Relaxed structures from a DFT study of a Si dangling bond (backed by three O) near the interface of SiO2 on Si0.75Ge0.25(001) strained to Si

They can include metastable forms and reference structures, such as a clean host or a free molecule. Learned potentials proposed many of the starting structures, and made any amorphous part.

A reaction's end (ClGe20H7O69Si113), relaxed in HSE06:
210
Lattice="10.8886 0 0 0 10.8886 0 0.5327 0.1803 30.2467" pbc="T T T"
O 2.814 8.178 0.185
O 8.319 2.695 0.282
Si 1.656 7.084 0.618
Si 1.272 1.246 0.716
Si 4.396 4.11 0.652
Si 3.934 9.3 0.655
Si 7.242 1.552 0.788
Si 7.449 7.363 0.8
Si 9.127 9.097 0.789
Si 9.435 3.764 0.857
Si 2.816 5.41 1.87
Si 2.814 0.017 1.986
Si 8.317 5.507 1.993
Si 0.09 8.188 1.98
Si 5.576 8.191 1.968
Si 5.669 2.755 2.065
Si 8.28 10.843 2.128
Si 0.05 2.591 2.181
Si 4.202 1.39 3.333
Si 1.5 4.057 3.325
Si 4.2 6.768 3.28
Si 6.989 4.135 3.408
Si 9.696 6.795 3.388
Si 1.464 9.535 3.357
Si 6.843 9.54 3.428
Si 9.613 1.272 3.532
Si 2.872 2.751 4.716
Si 2.866 8.162 4.666
Si 8.294 8.178 4.717
Si 8.308 2.749 4.786
Ge 0.139 5.398 4.765
Ge 5.53 5.436 4.754
Ge 0.121 10.81 4.849
Ge 5.497 10.903 4.799
Ge 1.532 6.823 6.136
Si 4.147 9.492 6.149
Ge 1.516 1.387 6.155
Ge 6.926 1.402 6.179
Si 4.186 4.069 6.161
Si 9.658 4.051 6.183
Ge 6.942 6.831 6.151
Si 9.604 9.468 6.195
Si 5.545 2.752 7.549
Si 2.868 5.438 7.543
Si 8.303 5.423 7.522
Si 11 8.146 7.53
Si 5.54 8.188 7.529
Si 2.841 10.866 7.536
Si 8.289 10.878 7.546
Si 11.01 2.719 7.558
Si 4.183 1.377 8.867
Si 9.633 1.364 8.912
Si 1.511 4.062 8.89
Si 6.947 4.077 8.895
Si 4.2 6.825 8.906
Si 9.648 6.787 8.877
Si 1.473 9.507 8.883
Si 6.913 9.529 8.891
Si 8.294 8.159 10.211
Si 2.881 2.735 10.262
Si 8.296 2.741 10.284
Ge 5.572 5.435 10.283
Ge 11.003 5.402 10.264
Si 2.846 8.197 10.267
Ge 5.525 10.908 10.263
Ge 10.991 10.855 10.288
Si 9.592 9.468 11.636
Ge 1.532 1.367 11.669
Ge 6.891 1.413 11.699
Si 4.216 4.063 11.682
Si 9.651 4.061 11.689
Ge 1.511 6.791 11.668
Ge 6.974 6.83 11.687
Si 4.159 9.567 11.669
Si 11.034 2.719 13.027
Si 10.934 8.107 12.998
Si 5.551 8.24 12.978
Si 8.227 10.819 12.979
Si 2.914 5.429 13.053
Si 8.334 5.428 13.08
Si 2.858 10.901 13.122
Si 5.532 2.781 13.15
Si 9.613 1.29 14.235
Si 4.265 6.891 14.35
Si 1.419 9.435 14.305
Si 1.549 4.055 14.381
Si 6.871 9.528 14.411
Si 4.179 1.416 14.546
Si 6.974 4.135 14.482
Si 9.64 6.801 14.479
Si 10.895 10.754 15.574
Si 8.371 2.65 15.673
Si 2.808 8.159 15.683
Ge 11.09 5.411 15.785
Ge 5.773 5.751 15.813
Si 8.256 8.214 15.778
Si 3.012 2.974 15.915
Ge 5.575 10.915 15.892
O 1.059 0.861 16.335
Si 10.074 3.618 16.945
Si 4.204 4.605 17.036
Si 7.301 1.166 17.13
Si 1.815 6.571 17.093
Si 3.958 9.604 17.086
Si 9.405 9.751 17.057
Si 0.806 2.016 17.439
O 2.311 2.633 17.413
Ge 6.937 7.179 17.484
O 3.028 5.603 17.616
O 8.372 10.909 17.617
H 3.027 10.528 17.788
O 5.034 3.975 18.282
H 9.642 4.002 18.299
O 6.818 2.025 18.429
O 1.102 7.211 18.406
O 9.996 8.961 18.366
Si 5.351 8.57 18.603
O 11.213 1.283 18.797
Si 6.329 3.429 19.064
O 7.559 4.491 19.103
Si 10.637 7.684 19.135
O 9.595 6.433 19.179
Si 8.018 6.037 19.365
O 5.96 9.869 19.42
O 4.794 7.551 19.772
Si 10.923 1.289 20.378
O 5.836 3.19 20.564
O 11.055 8.175 20.616
O 9.337 1.253 20.748
O 4.668 0.859 20.885
O 0.68 2.646 20.944
Si 5.644 10.468 20.895
O 7.755 6.318 20.955
O 0.679 10.814 20.984
O 3.264 3.018 21.242
Si 4.731 2.387 21.415
Si 4.606 7.727 21.376
O 7.026 10.977 21.531
Si 10.895 9.461 21.578
O 1.605 5.031 21.663
O 3.088 7.311 21.737
O 4.945 9.27 21.74
Si 8.582 0.284 21.818
Si 1.802 3.418 21.792
O 9.305 9.728 21.757
O 5.583 6.772 22.231
Si 7.06 6.151 22.414
Si 2.364 6.139 22.575
O 5.258 2.553 22.932
O 6.99 4.603 22.894
O 0.668 9.172 23.004
O 8.745 0.906 23.29
O 1.569 2.903 23.32
O 3.492 5.287 23.361
H 2.33 1.316 23.644
O 7.82 6.982 23.579
Cl 3.132 0.293 23.744
O 1.383 6.766 23.681
Si 6.217 3.507 23.813
H 1.916 3.421 24.058
Si 0.682 8.12 24.218
O 7.226 2.559 24.639
O 10.081 7.741 24.645
Si 8.087 1.194 24.728
O 5.319 4.308 24.896
Si 3.93 5.112 24.896
Si 8.609 7.226 24.972
O 7.17 10.81 25.175
O 2.718 4.231 25.538
O 1.444 8.746 25.475
O 4.09 6.549 25.589
O 9.319 1.44 25.744
O 8.698 5.815 25.779
O 7.925 8.371 25.898
O 5.412 8.834 26.004
Si 6.861 9.563 26.172
O 0.758 2.686 26.39
H 2.889 10.641 26.408
Si 4.541 7.642 26.693
Si 2.029 3.571 26.848
Si 2.154 9.431 26.756
Si 10.156 2.223 26.872
O 9.362 3.6 27.222
Si 8.969 5.178 27.242
O 3.216 8.319 27.326
O 3.127 2.637 27.562
O 5.309 4.149 27.677
O 6.913 10.192 27.67
O 1.617 4.77 27.834
O 5.417 6.826 27.794
O 1.016 9.847 27.836
O 10.185 6.018 27.935
O 5.357 1.45 28.019
O 10.357 1.161 28.085
O 7.616 5.347 28.098
Si 4.564 2.831 28.269
Si 6.034 5.439 28.361
Si 6.145 0.232 28.749
Si 0.574 5.522 28.805
Si 10.987 10.738 28.82
O 1.38 6.713 29.538
O 9.856 9.766 29.461
H 7.709 7.315 29.611
O 5.103 10.189 29.567
O 7.212 0.93 29.732
O 4.379 3.147 29.847
O 10.898 4.457 29.869
H 2.356 2.358 29.978
O 5.77 5.358 29.963
O 0.94 0.328 30.11

A reaction's end (ClGe20H7O69Si113), relaxed in HSE06:
210
Lattice="10.8886 0 0 0 10.8886 0 0.5327 0.1803 30.2467" pbc="T T T"
O 2.86 8.21 0.169
O 8.358 2.738 0.282
Si 4.422 4.154 0.642
Si 1.691 7.124 0.608
Si 1.285 1.253 0.688
Si 3.992 9.313 0.669
Si 7.283 1.589 0.773
Si 7.477 7.383 0.802
Si 9.158 9.116 0.769
Si 9.474 3.801 0.866
Si 2.837 5.438 1.865
Si 2.838 0.036 1.967
Si 5.697 2.786 2.047
Si 8.346 5.532 2.001
Si 0.119 8.216 1.975
Si 5.61 8.196 1.99
Si 8.306 10.864 2.11
Si 0.08 2.6 2.174
Si 4.226 1.415 3.315
Si 1.526 4.073 3.317
Si 4.222 6.779 3.289
Si 7.014 4.153 3.407
Si 9.726 6.82 3.389
Si 1.493 9.558 3.353
Si 6.877 9.563 3.427
Si 9.636 1.288 3.525
Si 2.898 2.767 4.711
Si 2.887 8.179 4.667
Si 8.322 8.198 4.72
Ge 5.517 0.035 4.789
Si 8.33 2.761 4.783
Ge 0.162 5.411 4.761
Ge 5.552 5.445 4.759
Ge 0.143 10.826 4.846
Ge 1.553 6.835 6.136
Ge 6.964 6.846 6.15
Si 4.17 9.509 6.145
Ge 1.538 1.404 6.152
Ge 6.946 1.415 6.177
Si 4.207 4.078 6.166
Si 9.678 4.065 6.181
Si 9.63 9.484 6.2
Si 2.885 5.448 7.545
Si 8.32 5.432 7.523
Si 5.558 8.201 7.528
Si 11.019 8.155 7.535
Si 2.859 10.878 7.534
Si 8.306 10.89 7.547
Si 0.14 2.731 7.557
Si 5.564 2.759 7.554
Si 4.199 1.384 8.871
Si 9.65 1.375 8.914
Si 1.527 4.072 8.893
Si 6.965 4.086 8.899
Si 4.218 6.836 8.908
Si 9.664 6.794 8.881
Si 1.492 9.516 8.886
Si 6.93 9.538 8.893
Si 8.306 8.163 10.215
Si 2.894 2.741 10.266
Si 8.31 2.748 10.29
Ge 5.585 5.442 10.286
Ge 11.015 5.405 10.27
Si 2.86 8.202 10.274
Ge 5.536 10.911 10.269
Ge 11.005 10.861 10.29
Si 9.605 9.472 11.639
Ge 1.544 1.371 11.674
Ge 6.9 1.417 11.703
Si 4.227 4.07 11.687
Si 9.664 4.065 11.701
Ge 1.523 6.794 11.675
Ge 6.985 6.834 11.694
Si 4.172 9.569 11.68
Si 11.046 2.718 13.039
Si 10.941 8.106 13.005
Si 5.559 8.235 12.991
Si 8.233 10.817 12.979
Si 2.921 5.429 13.064
Si 8.341 5.431 13.09
Si 2.865 10.903 13.13
Si 5.54 2.785 13.155
Si 9.616 1.285 14.236
Si 1.425 9.432 14.312
Si 1.56 4.053 14.398
Si 4.271 6.886 14.367
Si 6.884 9.523 14.418
Si 6.98 4.135 14.492
Si 9.647 6.801 14.491
Si 4.185 1.423 14.551
Si 10.895 10.749 15.577
Si 8.381 2.648 15.677
Si 2.809 8.156 15.694
Ge 11.094 5.409 15.799
Ge 5.772 5.737 15.835
Si 8.262 8.209 15.799
Si 3.017 2.968 15.941
Ge 5.586 10.92 15.885
O 1.06 0.88 16.306
Si 10.075 3.616 16.961
Si 7.305 1.166 17.13
Si 4.202 4.599 17.073
Si 1.811 6.572 17.114
Si 3.965 9.619 17.074
Si 9.41 9.75 17.078
Si 0.803 2.002 17.444
O 2.309 2.619 17.434
Ge 6.934 7.17 17.505
O 3.024 5.603 17.634
O 8.37 10.906 17.625
H 3.035 10.544 17.777
O 5.021 3.985 18.337
H 9.619 4.001 18.308
O 6.809 2.027 18.422
O 1.09 7.209 18.425
O 9.988 8.959 18.394
Si 5.33 8.567 18.599
O 11.2 1.215 18.769
Si 6.313 3.406 19.103
O 7.536 4.476 19.173
O 9.583 6.427 19.205
Si 10.626 7.679 19.162
Si 8.007 6.026 19.4
O 5.936 9.841 19.455
O 4.709 7.547 19.73
Si 10.913 1.236 20.354
O 5.82 3.086 20.59
O 11.04 8.163 20.647
O 9.325 1.169 20.715
O 0.648 2.609 20.894
O 4.649 0.765 21.017
O 7.751 6.329 20.989
Si 5.643 10.389 20.955
O 0.704 10.788 20.983
O 3.238 2.929 21.237
Si 4.536 7.664 21.339
Si 4.701 2.32 21.457
O 1.608 4.958 21.577
Si 10.94 9.449 21.62
O 7.043 10.87 21.573
O 3.013 7.278 21.706
Si 8.592 0.255 21.845
Si 1.771 3.343 21.778
O 4.937 9.176 21.772
O 9.365 9.725 21.884
O 5.484 6.635 22.13
Si 6.976 6.096 22.399
Si 2.31 6.069 22.514
O 6.955 4.537 22.849
O 5.192 2.514 22.988
O 0.789 9.148 23.02
O 8.724 0.989 23.268
O 1.492 2.859 23.288
O 3.449 5.268 23.335
O 1.276 6.651 23.598
O 7.584 6.942 23.637
Si 6.174 3.495 23.822
H 1.938 3.273 24.031
Si 0.59 8.002 24.137
O 9.926 7.719 24.336
Si 8.09 1.235 24.723
O 7.181 2.57 24.674
O 5.301 4.357 24.878
Si 3.9 5.145 24.867
Si 8.53 7.218 24.917
O 7.209 10.82 25.152
O 2.715 4.265 25.543
O 4.056 6.603 25.531
Cl 2.783 10.898 25.53
O 1.203 8.43 25.556
O 9.325 1.501 25.73
O 8.739 5.841 25.756
O 7.964 8.387 25.894
O 5.456 8.848 25.971
Si 6.897 9.582 26.156
O 0.752 2.747 26.437
Si 4.528 7.692 26.632
Si 2.002 9.354 26.598
Si 10.145 2.275 26.878
Si 2.039 3.621 26.86
O 9.336 3.642 27.24
Si 8.974 5.228 27.236
O 3.207 8.449 27.212
O 3.156 2.697 27.564
O 6.945 10.224 27.647
O 5.347 4.177 27.666
O 0.99 9.919 27.717
O 1.647 4.829 27.844
O 5.345 6.859 27.768
O 10.195 6.052 27.939
O 5.394 1.483 28.037
O 10.326 1.192 28.079
O 7.606 5.453 28.06
H 3.052 0.516 28.294
Si 4.597 2.867 28.267
Si 6.024 5.497 28.337
Si 6.207 0.264 28.746
H 3.178 10.836 28.748
Si 0.593 5.574 28.807
Si 10.985 10.768 28.777
O 9.895 9.756 29.429
O 1.4 6.777 29.525
H 7.724 7.334 29.617
O 5.238 10.187 29.613
O 7.292 0.98 29.694
O 4.403 3.188 29.844
O 10.935 4.513 29.884
O 5.774 5.413 29.942
H 2.372 2.384 29.971
O 0.941 0.349 30.069
